Relaxed point defects in Cd3B2O6 (Pnnm)

Each is one defect in a periodic cell, named by the atoms that it adds and removes. Nearby atoms may have rearranged, and its site needn't be the most stable one. Unless it was free, the lattice is the bulk crystal's, which may come from another functional.

Cd in place of one O atom (B16Cd25O47, charge -2), loosely relaxed in r2SCAN:
88
Lattice="-5.9948 0 9.0329 -5.9948 0 -9.0329 -5.9948 -9.5771 0" pbc="T T T"
Cd -12.023 -9.466 -8.791
O -7.199 -3.141 -7.845
Cd -10.373 -6.769 -7.311
Cd -8.743 -4.691 -7.286
Cd -5.965 -2.321 -6.151
O -7.352 -5.539 -5.724
O -7.661 -0.795 -5.654
O -10.009 -9.021 -5.637
O -10.225 -3.917 -5.543
Cd -9.04 -7.08 -4.876
B -7.307 -4.914 -4.507
Cd -8.95 -2.374 -4.493
B -10.45 -9.503 -4.443
O -13.251 -8.384 -4.351
O -7.026 -3.566 -4.434
O -4.936 -1.222 -4.372
B -7.494 -0.151 -4.431
B -10.488 -4.548 -4.319
O -10.805 -5.849 -4.214
O -7.706 -5.638 -3.389
O -10.308 -8.705 -3.322
O -7.705 -0.897 -3.273
O -10.264 -3.753 -3.181
Cd -11.922 -7.198 -2.795
Cd -5.957 -2.463 -2.753
Cd -8.995 -9.548 -1.72
Cd -8.972 -4.811 -1.722
Cd -9.045 -0.057 -1.701
O -13.347 -8.125 -1.241
O -7.339 -8.018 -1.24
O -10.673 -6.307 -1.183
O -4.63 -1.559 -1.192
O -7.153 -3.431 -1.128
O -10.737 -1.459 -1.106
O -16.205 -8.21 -0.252
B -13.497 -7.373 -0.073
B -7.745 -7.375 -0.073
O -13.699 -6.028 -0.105
Cd -11.905 -4.725 -0.07
Cd -6.026 -0.065 -0.118
O -10.193 -8.367 -0.039
B -10.466 -7.019 -0.013
O -8.113 -6.06 -0.035
Cd -5.918 -5.138 0.029
O -4.03 -3.553 0.019
O -10.034 -3.479 0.04
B -7.457 -2.737 0.031
B -13.494 -2.462 0.01
B -4.422 -2.252 -0.002
B -10.423 -2.166 0.045
O -7.855 -1.41 -0.009
O -1.931 -1.167 0.018
O -13.318 -8.092 1.119
O -7.657 -8.121 1.087
O -10.691 -6.332 1.173
O -7.238 -3.426 1.215
O -4.737 -1.569 1.171
O -10.628 -1.456 1.234
Cd -9.022 -4.84 1.724
Cd -8.816 -0.137 1.685
Cd -3.152 -0.049 1.748
Cd -11.936 -7.209 2.765
Cd -5.937 -2.55 2.811
Cd -6.612 -7.185 2.896
O -10.345 -3.886 3.287
O -7.546 -0.954 3.306
O -10.291 -8.688 3.391
O -8.041 -5.577 3.605
O -13.12 -8.418 4.405
Cd -8.974 -2.392 4.432
O -4.911 -1.212 4.419
B -10.6 -9.454 4.497
O -10.928 -5.917 4.475
B -10.526 -4.613 4.471
B -7.427 -0.175 4.455
O -7.052 -3.603 4.575
B -7.482 -4.905 4.684
Cd -9.116 -7.132 5.055
O -10.202 -3.925 5.643
O -10.491 -8.862 5.74
O -7.707 -0.822 5.656
O -7.519 -5.569 5.887
Cd -12.145 -7.214 6.103
Cd -5.979 -2.268 6.217
O -10.101 -6.535 7.08
Cd -8.918 -4.628 7.384
O -7.246 -3.148 7.865
B -10.458 -6.953 8.295

Cd in place of one O atom (B16Cd25O47, charge -4), loosely relaxed in r2SCAN:
88
Lattice="-5.9948 0 9.0329 -5.9948 0 -9.0329 -5.9948 -9.5771 0" pbc="T T T"
B -7.46 -2.395 -8.936
Cd -11.87 -9.377 -8.406
Cd -10.007 -7.118 -7.75
O -7.304 -3.064 -7.725
Cd -8.893 -4.722 -7.231
Cd -12.287 -7.264 -6.163
Cd -5.98 -2.169 -6.047
O -11.152 -9.376 -5.718
O -10.174 -3.853 -5.512
O -7.888 -0.756 -5.534
Cd -9.091 -7.143 -5.141
B -7.297 -4.851 -4.65
B -4.74 -0.049 -4.457
O -13.246 -8.309 -4.351
O -10.92 -5.866 -4.39
B -10.495 -4.579 -4.362
O -7.027 -3.511 -4.421
B -7.551 -0.072 -4.366
Cd -8.962 -2.354 -4.215
O -4.779 -1.379 -4.084
O -10.217 -8.672 -3.59
O -7.799 -5.646 -3.63
O -10.27 -3.903 -3.159
O -7.583 -0.829 -3.191
Cd -11.855 -7.177 -2.803
Cd -5.928 -2.599 -2.652
Cd -9.01 -9.513 -1.766
Cd -8.877 -4.912 -1.723
Cd -9.069 -0.031 -1.641
O -7.83 -7.694 -1.385
O -13.392 -8.068 -1.327
O -10.476 -1.657 -1.185
O -4.575 -1.543 -1.179
O -10.681 -6.302 -1.141
O -7.262 -3.312 -1.102
O -13.194 -3.135 -1.047
O -13.587 -5.954 -0.169
O -10.227 -8.399 -0.067
B -13.39 -7.305 -0.15
B -7.785 -7.21 -0.115
Cd -6.039 -0.088 -0.112
B -10.458 -7.048 -0.004
O -7.834 -5.839 0.042
O -9.958 -3.643 0.047
O -4.107 -3.592 -0.023
B -10.329 -2.318 0.006
B -4.413 -2.268 -0.002
O -1.794 -1.07 0.041
B -7.47 -2.662 0.081
O -7.861 -1.331 0.125
Cd -11.89 -4.699 0.323
Cd -5.791 -5.111 0.848
O -13.019 -7.986 0.991
O -7.661 -7.985 1.025
O -10.534 -6.375 1.208
O -10.653 -1.666 1.187
O -4.678 -1.596 1.174
O -7.196 -3.323 1.283
Cd -9.08 -9.564 1.684
Cd -8.942 -4.837 1.786
Cd -8.996 -0.011 1.778
Cd -11.947 -7.194 2.779
Cd -5.915 -2.38 2.858
O -10.601 -8.914 3.129
O -13.163 -5.348 3.122
O -10.322 -3.889 3.303
O -7.727 -0.876 3.372
O -7.843 -5.597 3.576
B -10.552 -9.513 4.354
O -10.886 -5.957 4.437
O -13.134 -8.409 4.491
B -10.501 -4.644 4.463
Cd -8.919 -2.456 4.536
O -4.964 -1.254 4.523
B -7.462 -0.154 4.541
O -6.971 -3.572 4.566
B -7.371 -4.888 4.664
Cd -9.034 -6.996 5.152
O -10.049 -8.883 5.444
O -10.166 -4.012 5.659
O -7.639 -0.843 5.732
O -7.468 -5.498 5.896
Cd -12.221 -7.208 6.132
Cd -5.956 -2.329 6.325
O -10.247 -6.376 7.153
Cd -8.864 -4.649 7.463
O -11.151 -8.401 7.801
B -10.418 -7.303 8.119

Cd in place of one O atom (B16Cd25O47, charge +3, atomic moments summing to 0.5 μB), loosely relaxed in r2SCAN:
88
Lattice="-5.9948 0 9.0329 -5.9948 0 -9.0329 -5.9948 -9.5771 0" pbc="T T T"
Cd -8.987 -4.542 -7.308
Cd -12.039 -7.119 -6.29
Cd -6.014 -2.395 -6.258
Cd -8.964 -7.192 -5.887
O -10.406 -8.808 -5.792
O -7.568 -5.542 -5.783
O -10.345 -3.973 -5.687
O -7.701 -0.85 -5.749
B -10.596 -9.451 -4.56
O -13.078 -8.399 -4.587
B -7.408 -4.892 -4.554
O -7.104 -3.557 -4.551
Cd -9.022 -2.37 -4.56
O -4.928 -1.205 -4.572
B -7.445 -0.153 -4.577
O -10.7 -6.064 -4.499
B -10.494 -4.697 -4.501
O -7.675 -0.833 -3.384
O -10.392 -8.816 -3.343
O -7.613 -5.547 -3.347
O -10.309 -3.961 -3.335
Cd -9.019 -7.164 -2.966
Cd -12.116 -7.246 -2.87
Cd -6 -2.367 -2.849
Cd -8.969 -0.115 -1.772
Cd -8.9 -4.493 -1.71
Cd -3.026 -0.254 -1.697
O -10.552 -6.406 -1.366
O -7.479 -7.952 -1.338
O -10.689 -1.553 -1.254
O -4.758 -6.236 -1.143
O -7.173 -3.226 -1.134
O -4.718 -1.592 -1.147
O -13.155 -8.001 -0.986
B -15.911 -7.031 -0.431
Cd -11.921 -4.792 -0.207
O -16.034 -8.349 -0.147
B -7.597 -7.288 -0.105
B -10.438 -7.065 -0.13
B -10.473 -2.226 -0.059
O -10.032 -8.372 -0.04
O -14.669 -6.404 -0.021
O -7.97 -5.966 -0.049
O -4.083 -3.602 0.006
O -10.059 -3.536 -0.021
B -13.49 -2.601 -0.038
B -7.489 -2.534 0.024
B -4.447 -2.266 0.033
O -1.853 -1.281 -0.022
O -7.866 -1.206 -0.019
B -13.723 -7.479 0.13
Cd -5.945 -0.008 0.113
Cd -6.007 -4.844 0.178
O -7.224 -8.002 1.028
O -10.853 -6.332 0.977
O -13.222 -3.336 1.11
O -10.775 -1.526 1.099
O -7.316 -3.212 1.223
O -4.634 -1.574 1.219
O -13.489 -7.981 1.38
Cd -8.941 -9.553 1.676
Cd -9.012 -4.791 1.672
Cd -9.04 -0.274 1.672
Cd -11.867 -7.137 2.81
Cd -6.006 -2.375 2.85
O -10.315 -3.946 3.247
O -10.316 -8.71 3.301
O -7.701 -5.642 3.346
O -7.686 -0.801 3.334
B -10.551 -4.602 4.445
Cd -8.989 -2.382 4.421
B -10.556 -9.402 4.489
O -13.317 -8.289 4.523
Cd -8.989 -7.186 4.495
O -10.888 -5.937 4.493
B -7.456 -4.943 4.529
O -7.1 -3.622 4.523
O -4.916 -1.148 4.494
B -7.521 -0.081 4.519
O -10.325 -3.874 5.607
O -10.316 -8.705 5.68
O -7.693 -5.64 5.725
O -7.682 -0.82 5.686
Cd -6.005 -2.375 6.15
Cd -11.934 -7.151 6.158
Cd -9.075 -4.62 7.218
O -7.286 -3.316 7.805
Cd -11.981 -9.515 8.887

Cd in place of one O atom (B16Cd25O47, charge -1, atomic moments summing to 0.6 μB), loosely relaxed in r2SCAN:
88
Lattice="-5.9948 0 9.0329 -5.9948 0 -9.0329 -5.9948 -9.5771 0" pbc="T T T"
O -7.174 -3.129 -7.854
Cd -10.059 -6.859 -7.385
Cd -8.822 -4.486 -7.222
Cd -5.949 -2.309 -6.154
O -10.141 -8.965 -5.693
O -7.534 -5.581 -5.739
O -7.662 -0.818 -5.652
O -10.243 -3.912 -5.563
Cd -9.072 -7.13 -4.71
B -10.49 -9.488 -4.472
B -7.388 -4.933 -4.527
O -7.065 -3.596 -4.476
B -7.459 -0.131 -4.462
O -13.17 -8.366 -4.429
B -10.53 -4.578 -4.364
Cd -8.966 -2.366 -4.409
O -4.928 -1.215 -4.381
O -10.922 -5.877 -4.318
O -7.744 -5.653 -3.389
O -10.301 -8.692 -3.35
O -7.675 -0.842 -3.28
O -10.277 -3.84 -3.207
Cd -11.967 -7.195 -2.764
Cd -5.982 -2.455 -2.758
Cd -9.026 -9.541 -1.705
Cd -8.966 -4.828 -1.689
Cd -9.001 -0.009 -1.695
O -7.355 -8.014 -1.217
O -10.675 -6.327 -1.173
O -7.175 -3.434 -1.158
O -4.657 -1.562 -1.164
O -10.667 -1.493 -1.159
O -13.303 -8.079 -1.148
O -16.247 -8.156 -0.295
Cd -11.958 -4.764 -0.057
O -10.135 -8.359 0.013
B -13.573 -7.356 0.008
B -7.662 -7.364 -0.021
B -10.456 -7.019 0.009
O -8.098 -6.072 0.027
O -13.853 -6.013 0.011
Cd -5.886 -5.142 -0.015
O -10.043 -3.519 0.024
O -3.996 -3.545 0.045
B -7.432 -2.745 0.015
B -13.486 -2.46 -0.002
B -10.405 -2.202 0.006
B -4.405 -2.238 0.025
O -7.821 -1.413 0
O -1.929 -1.166 0.004
Cd -6.011 -0.037 -0.003
Cd -6.013 -9.523 0.062
O -7.418 -8.083 1.148
O -13.475 -8.081 1.206
O -10.736 -6.33 1.182
O -7.186 -3.447 1.187
O -4.677 -1.551 1.204
O -10.647 -1.478 1.182
Cd -9.023 -4.822 1.733
Cd -8.842 -0.259 1.73
Cd -9.045 -9.566 1.756
Cd -11.989 -7.209 2.778
Cd -5.952 -2.52 2.804
Cd -6.372 -7.087 2.915
O -10.323 -3.874 3.297
O -10.305 -8.692 3.372
O -7.581 -0.967 3.363
O -7.926 -5.611 3.532
O -13.136 -8.424 4.437
O -10.979 -5.907 4.436
O -4.913 -1.217 4.419
B -10.595 -9.458 4.489
B -10.566 -4.606 4.465
Cd -8.972 -2.414 4.538
B -7.433 -0.184 4.505
B -7.459 -4.922 4.65
O -7.048 -3.614 4.563
Cd -9.118 -7.137 4.93
O -10.463 -8.859 5.725
O -10.271 -3.933 5.655
O -7.695 -0.825 5.71
O -7.563 -5.581 5.853
Cd -12.148 -7.205 6.108
Cd -5.97 -2.304 6.204
O -10.062 -6.534 6.996
Cd -8.93 -4.621 7.359
O -7.244 -3.16 7.86
B -10.513 -6.921 8.184

Cd in place of one O atom (B16Cd25O47, charge -3, atomic moments summing to 0.6 μB), loosely relaxed in r2SCAN:
88
Lattice="-5.9948 0 9.0329 -5.9948 0 -9.0329 -5.9948 -9.5771 0" pbc="T T T"
B -7.468 -2.423 -8.968
Cd -11.89 -9.527 -8.468
O -7.261 -3.093 -7.763
Cd -9.941 -7.116 -7.741
Cd -8.898 -4.594 -7.203
Cd -12.25 -7.158 -6.118
Cd -5.997 -2.252 -6.081
O -11.139 -9.192 -5.85
O -10.195 -3.854 -5.505
O -7.846 -0.78 -5.546
Cd -9.074 -7.158 -5.126
B -10.766 -9.55 -4.589
B -7.344 -4.891 -4.602
O -13.246 -8.322 -4.358
O -10.945 -5.876 -4.404
B -10.514 -4.588 -4.357
O -7.055 -3.552 -4.409
B -7.546 -0.085 -4.376
O -4.872 -1.321 -4.277
Cd -8.976 -2.364 -4.217
O -10.23 -8.675 -3.648
O -7.823 -5.677 -3.567
O -10.282 -3.925 -3.152
O -7.598 -0.841 -3.197
Cd -11.865 -7.202 -2.808
Cd -5.947 -2.529 -2.69
Cd -9.024 -9.492 -1.789
Cd -8.859 -4.91 -1.687
Cd -9.053 -0.049 -1.636
O -13.398 -8.052 -1.304
O -7.786 -7.731 -1.324
O -10.514 -1.648 -1.159
O -4.573 -1.543 -1.2
O -10.689 -6.332 -1.147
O -7.223 -3.33 -1.1
O -13.209 -3.157 -1.083
B -13.411 -7.313 -0.117
B -7.712 -7.237 -0.061
O -13.708 -5.972 -0.073
Cd -6.002 -0.07 -0.1
O -10.158 -8.39 -0.028
B -10.437 -7.046 0.013
O -4.061 -3.574 -0.012
B -10.319 -2.31 0.024
B -4.396 -2.252 -0.011
O -1.826 -1.104 0.025
O -7.839 -5.872 0.102
O -9.965 -3.637 0.056
B -7.449 -2.658 0.069
O -7.834 -1.323 0.092
Cd -11.903 -4.734 0.164
Cd -5.782 -5.083 0.795
O -12.984 -7.986 1.008
O -7.464 -8.009 1.08
O -10.541 -6.344 1.202
O -10.59 -1.64 1.217
O -4.668 -1.58 1.163
O -7.197 -3.312 1.28
Cd -9.037 -9.552 1.699
Cd -14.911 -9.542 1.751
Cd -8.96 -4.797 1.798
Cd -11.917 -7.172 2.792
Cd -5.929 -2.372 2.855
O -10.554 -8.886 3.144
O -13.272 -5.415 3.166
O -10.337 -3.899 3.325
O -7.729 -0.872 3.373
O -7.845 -5.601 3.568
B -10.537 -9.504 4.362
O -13.118 -8.41 4.492
O -10.909 -5.945 4.485
B -10.523 -4.631 4.494
Cd -8.955 -2.421 4.544
O -4.959 -1.245 4.511
B -7.46 -0.152 4.541
O -7.008 -3.569 4.57
B -7.391 -4.885 4.666
Cd -9.046 -7.008 5.137
O -10.054 -8.885 5.469
O -10.199 -3.973 5.68
O -7.656 -0.84 5.732
O -7.488 -5.513 5.893
Cd -12.225 -7.23 6.151
Cd -5.959 -2.324 6.303
O -10.277 -6.412 7.214
Cd -8.896 -4.663 7.437
O -11.165 -8.468 7.844
B -10.463 -7.354 8.163

B in place of one O atom (B17Cd24O47, charge +1), loosely relaxed in r2SCAN:
88
Lattice="-5.9948 0 9.0329 -5.9948 0 -9.0329 -5.9948 -9.5771 0" pbc="T T T"
O -7.327 -3.234 -7.866
Cd -8.979 -4.717 -7.34
Cd -11.988 -7.193 -6.224
Cd -6.049 -2.479 -6.173
O -7.639 -5.689 -5.759
O -10.277 -8.756 -5.665
O -10.277 -3.929 -5.707
O -7.667 -0.87 -5.676
Cd -8.988 -7.226 -4.573
O -10.896 -5.966 -4.559
B -7.427 -5.008 -4.553
B -10.532 -9.437 -4.471
O -13.037 -8.427 -4.5
B -10.538 -4.639 -4.535
O -7.079 -3.681 -4.511
Cd -8.97 -2.407 -4.497
O -4.872 -1.195 -4.512
B -7.398 -0.176 -4.505
O -7.706 -5.712 -3.386
O -10.288 -8.746 -3.291
O -10.296 -3.957 -3.35
O -7.617 -0.879 -3.316
Cd -11.962 -7.18 -2.837
Cd -5.961 -2.411 -2.823
Cd -8.882 -9.548 -1.669
Cd -8.984 -4.853 -1.748
Cd -8.999 -0.181 -1.727
O -4.737 -6.118 -1.291
O -13.341 -8.03 -1.155
O -10.715 -6.355 -1.187
O -7.325 -3.192 -1.197
O -10.631 -1.625 -1.188
O -4.614 -1.528 -1.223
O -7.22 -8.028 -1.124
B -13.891 -7.262 -0.156
Cd -5.977 -0.018 -0.21
B -4.374 -6.725 -0.139
O -13.908 -5.913 -0.065
Cd -12.008 -4.767 -0.055
O -10.033 -3.688 -0.074
O -10.127 -8.38 0.002
B -7.549 -7.335 0.036
B -10.518 -7.063 -0.014
O -7.967 -6.021 0.002
Cd -6.08 -4.707 -0.018
O -4.087 -3.524 0.009
B -13.494 -2.469 0.015
B -7.558 -2.529 0.001
B -10.447 -2.381 -0.045
B -4.424 -2.199 -0.013
O -7.872 -1.182 0.026
O -1.769 -1.126 0.045
Cd -17.721 -9.427 0.178
B -15.718 -8.125 0.416
O -14.402 -8.052 0.949
O -4.769 -6.203 1.103
O -4.715 -1.482 1.146
O -7.357 -7.999 1.24
O -10.852 -6.392 1.166
O -7.361 -3.215 1.19
O -10.767 -1.804 1.174
Cd -9.014 -4.849 1.707
Cd -2.979 -0.001 1.716
Cd -9.144 -0.526 1.897
Cd -5.942 -2.417 2.795
Cd -11.886 -7.164 2.905
O -10.272 -3.953 3.328
O -7.572 -0.895 3.324
O -10.24 -8.705 3.388
O -7.675 -5.651 3.355
O -13.013 -8.412 4.458
B -7.412 -4.946 4.523
B -10.527 -4.63 4.511
O -7.047 -3.619 4.509
O -4.863 -1.158 4.538
B -7.371 -0.165 4.491
B -10.498 -9.412 4.558
Cd -8.947 -7.179 4.589
O -10.882 -5.955 4.552
Cd -8.949 -2.402 4.587
O -7.652 -5.619 5.725
O -10.297 -3.905 5.68
O -7.649 -0.818 5.68
O -10.26 -8.726 5.759
Cd -12.005 -7.209 6.231
Cd -5.964 -2.375 6.203
Cd -8.957 -4.61 7.3
O -7.285 -3.154 7.847

B in place of one O atom (B17Cd24O47, charge +3), loosely relaxed in r2SCAN:
88
Lattice="-5.9948 0 9.0329 -5.9948 0 -9.0329 -5.9948 -9.5771 0" pbc="T T T"
Cd -9.122 -4.627 -7.242
Cd -6.087 -2.451 -6.304
O -10.012 -8.516 -6.137
O -7.684 -5.589 -5.718
O -7.618 -0.821 -5.695
O -10.247 -3.796 -5.551
O -4.503 -1.063 -5.118
B -10.28 -9.328 -4.929
O -12.915 -8.347 -4.613
B -7.388 -4.882 -4.551
O -7.043 -3.553 -4.553
B -7.254 -0.1 -4.565
O -10.867 -5.873 -4.48
Cd -8.911 -2.302 -4.463
B -10.498 -4.55 -4.399
Cd -8.906 -7.013 -4.331
O -10.152 -8.703 -3.731
O -7.572 -5.532 -3.333
O -7.362 -0.784 -3.335
O -10.229 -3.893 -3.212
Cd -11.973 -7.224 -2.932
Cd -6.064 -2.551 -2.717
Cd -8.889 -0.215 -1.838
Cd -9.01 -9.473 -1.728
Cd -8.926 -4.803 -1.66
O -10.761 -6.386 -1.291
O -4.595 -1.554 -1.301
O -7.367 -7.955 -1.167
O -4.78 -6.271 -1.15
O -10.72 -1.379 -1.242
O -7.099 -3.422 -0.96
O -13.21 -8.108 -0.855
B -16.021 -6.842 -0.236
Cd -12.004 -4.748 -0.239
B -10.635 -7.091 -0.096
O -14.672 -6.384 -0.092
O -3.993 -3.566 -0.1
O -10.119 -3.477 -0.115
B -4.377 -2.255 -0.101
B -10.531 -2.174 -0.119
O -7.925 -1.292 -0.101
Cd -6.111 -9.504 0.006
O -10.167 -8.378 -0.036
B -7.669 -7.301 0.037
O -1.968 -1.26 0.016
Cd -5.975 -0.155 -0.024
B -13.896 -7.547 0.122
O -8.133 -6.01 0.054
B -7.555 -2.623 0.052
Cd -5.948 -4.868 0.513
O -16.318 -7.964 0.573
O -11.113 -6.41 1.03
O -13.346 -3.365 1.102
O -4.703 -1.607 1.097
O -10.86 -1.514 1.07
O -7.377 -7.984 1.213
O -14.132 -8.125 1.406
O -7.569 -3.13 1.356
B -15.483 -8.225 1.686
Cd -9.147 -4.904 1.698
Cd -2.999 0 1.717
Cd -8.964 -1.497 2.091
Cd -6.013 -6.654 2.624
Cd -11.963 -7.163 2.896
Cd -5.906 -2.404 2.87
O -10.33 -3.884 3.228
O -10.258 -8.685 3.37
O -7.4 -0.767 3.353
O -7.825 -5.536 3.451
B -10.551 -4.576 4.402
Cd -8.917 -7.173 4.502
O -10.867 -5.906 4.482
B -7.311 -0.074 4.539
B -10.453 -9.364 4.568
O -12.995 -8.31 4.551
B -7.48 -4.878 4.622
O -7.095 -3.557 4.604
O -4.805 -1.109 4.597
Cd -8.948 -2.311 4.997
O -10.354 -3.861 5.601
O -7.619 -0.728 5.735
O -10.157 -8.654 5.753
O -7.651 -5.608 5.807
Cd -11.972 -7.14 6.236
Cd -5.937 -2.349 6.208
Cd -9.064 -4.66 7.227
O -7.317 -3.226 7.789
B -7.598 -2.579 9.003

B in place of one O atom (B17Cd24O47, charge +5), relaxed in r2SCAN:
88
Lattice="-5.9948 0 9.0329 -5.9948 0 -9.0329 -5.9948 -9.5771 0" pbc="T T T"
O -10.46 -7.32 -7.898
Cd -8.817 -4.438 -7.175
Cd -5.989 -2.389 -6.275
Cd -12.216 -7.071 -6.201
O -9.992 -8.549 -5.952
O -10.38 -3.984 -5.772
O -7.708 -5.677 -5.693
O -7.627 -0.838 -5.731
O -4.596 -1.071 -4.943
B -10.316 -9.354 -4.748
O -10.92 -6.023 -4.608
B -7.377 -4.925 -4.553
B -10.565 -4.691 -4.582
O -7.061 -3.592 -4.637
B -7.324 -0.156 -4.568
O -12.99 -8.394 -4.535
Cd -8.943 -2.406 -4.518
Cd -8.894 -7.05 -4.157
O -10.197 -8.708 -3.56
O -10.26 -4.005 -3.412
O -7.462 -0.861 -3.369
O -7.532 -5.536 -3.308
Cd -12.009 -7.218 -2.854
Cd -5.992 -2.453 -2.852
Cd -8.932 -0.24 -1.874
Cd -9.006 -9.556 -1.714
Cd -9.003 -4.789 -1.736
O -10.695 -6.379 -1.276
O -10.766 -1.431 -1.257
O -7.317 -7.949 -1.196
O -7.342 -3.241 -1.228
O -4.603 -1.667 -1.233
O -4.832 -6.195 -0.978
O -13.172 -8.074 -0.803
Cd -11.96 -4.776 -0.239
Cd -6.105 -9.533 -0.085
B -10.573 -7.092 -0.075
O -14.643 -6.361 -0.064
O -10.106 -3.47 -0.089
B -13.521 -2.56 -0.09
B -7.615 -2.524 -0.09
B -10.513 -2.168 -0.108
O -7.945 -1.181 -0.119
Cd -5.916 -0.147 -0.055
O -10.101 -8.379 -0.031
B -7.581 -7.289 0.002
B -16.034 -6.615 -0.009
O -7.979 -5.965 0.048
Cd -6.137 -4.679 0.004
B -4.391 -2.312 -0.015
O -1.948 -1.266 -0.032
B -13.937 -7.574 0.146
O -4.084 -3.672 0.052
O -11.026 -6.407 1.058
O -13.162 -3.286 1.055
O -4.651 -1.59 1.146
O -10.767 -1.437 1.068
O -7.31 -8.01 1.164
O -7.458 -3.121 1.169
O -14.273 -8.215 1.374
Cd -9.122 -4.834 1.675
Cd -3.008 -0.001 1.719
B -15.535 -8.039 1.918
Cd -8.857 -1.253 1.993
Cd -5.896 -2.408 2.831
Cd -11.947 -7.188 2.901
O -10.275 -3.876 3.277
O -10.248 -8.694 3.396
O -7.772 -5.571 3.361
O -7.365 -0.811 3.378
B -10.546 -4.578 4.437
Cd -8.979 -7.149 4.539
O -10.889 -5.903 4.492
O -7.066 -3.602 4.54
B -10.454 -9.389 4.582
O -13 -8.332 4.559
B -7.459 -4.915 4.551
O -4.762 -1.147 4.599
B -7.306 -0.094 4.564
Cd -8.915 -2.377 4.83
O -10.349 -3.876 5.642
O -7.676 -5.634 5.74
O -7.63 -0.774 5.735
O -10.207 -8.667 5.78
Cd -5.941 -2.412 6.148
Cd -11.927 -7.133 6.238
Cd -9.044 -4.637 7.226
O -7.322 -3.268 7.754

B in place of one O atom (B17Cd24O47, charge -1), relaxed in r2SCAN:
88
Lattice="-5.9948 0 9.0329 -5.9948 0 -9.0329 -5.9948 -9.5771 0" pbc="T T T"
O -7.304 -3.224 -7.853
Cd -8.979 -4.751 -7.357
Cd -12.005 -7.185 -6.223
Cd -5.996 -2.41 -6.224
O -10.305 -8.734 -5.727
O -7.694 -5.635 -5.705
O -10.307 -3.94 -5.709
O -7.687 -0.877 -5.698
Cd -8.997 -7.191 -4.565
B -10.545 -9.417 -4.531
O -13.067 -8.438 -4.511
O -10.932 -5.963 -4.523
B -7.442 -4.958 -4.518
B -10.561 -4.64 -4.528
O -7.067 -3.634 -4.503
Cd -8.999 -2.418 -4.526
O -4.916 -1.167 -4.522
B -7.434 -0.185 -4.519
O -10.278 -8.722 -3.357
O -7.704 -5.661 -3.346
O -10.304 -3.949 -3.349
O -7.678 -0.897 -3.344
Cd -12.011 -7.205 -2.775
Cd -5.974 -2.394 -2.794
Cd -8.947 -9.569 -1.692
Cd -9.015 -4.82 -1.709
Cd -8.952 -0.122 -1.688
O -13.355 -8.048 -1.214
O -7.308 -8.025 -1.189
O -10.663 -6.357 -1.187
O -4.794 -6.153 -1.2
O -7.337 -3.261 -1.198
O -10.65 -1.664 -1.193
O -4.684 -1.474 -1.185
Cd -17.738 -9.436 -0.001
Cd -11.985 -9.448 -0.002
O -10.009 -8.349 -0.001
B -15.701 -8.191 0.001
B -13.97 -7.456 0.002
B -7.56 -7.343 -0.001
B -10.399 -7.032 -0.001
B -4.491 -6.799 -0.006
O -13.959 -5.997 0.001
O -7.939 -6.024 -0.001
Cd -12.055 -4.883 0.002
Cd -6.055 -4.707 0
O -10.104 -3.675 -0.001
O -4.083 -3.486 -0.001
B -7.53 -2.57 -0.001
B -13.486 -2.505 0
B -10.445 -2.341 -0.001
B -4.443 -2.167 0
O -7.793 -1.246 -0.001
O -1.758 -1.158 -0.001
O -13.343 -8.047 1.213
O -7.307 -8.025 1.186
O -10.66 -6.356 1.186
O -4.794 -6.158 1.192
O -7.337 -3.26 1.196
O -10.653 -1.664 1.19
O -4.684 -1.473 1.184
Cd -8.946 -9.569 1.691
Cd -9.013 -4.82 1.708
Cd -8.951 -0.118 1.685
Cd -12.007 -7.203 2.775
Cd -5.974 -2.393 2.793
O -7.703 -5.661 3.344
O -10.304 -3.948 3.346
O -7.679 -0.896 3.342
O -10.275 -8.722 3.358
B -10.544 -9.417 4.532
O -13.068 -8.437 4.509
O -10.931 -5.962 4.521
B -7.441 -4.957 4.516
B -10.561 -4.639 4.526
O -7.067 -3.634 4.5
Cd -8.999 -2.418 4.523
O -4.916 -1.167 4.522
B -7.434 -0.184 4.517
Cd -8.996 -7.191 4.565
O -10.307 -8.735 5.728
O -7.693 -5.635 5.704
O -10.306 -3.938 5.706
O -7.687 -0.877 5.695
Cd -12.006 -7.185 6.221
Cd -5.996 -2.41 6.222
Cd -8.977 -4.749 7.355
O -7.303 -3.224 7.852
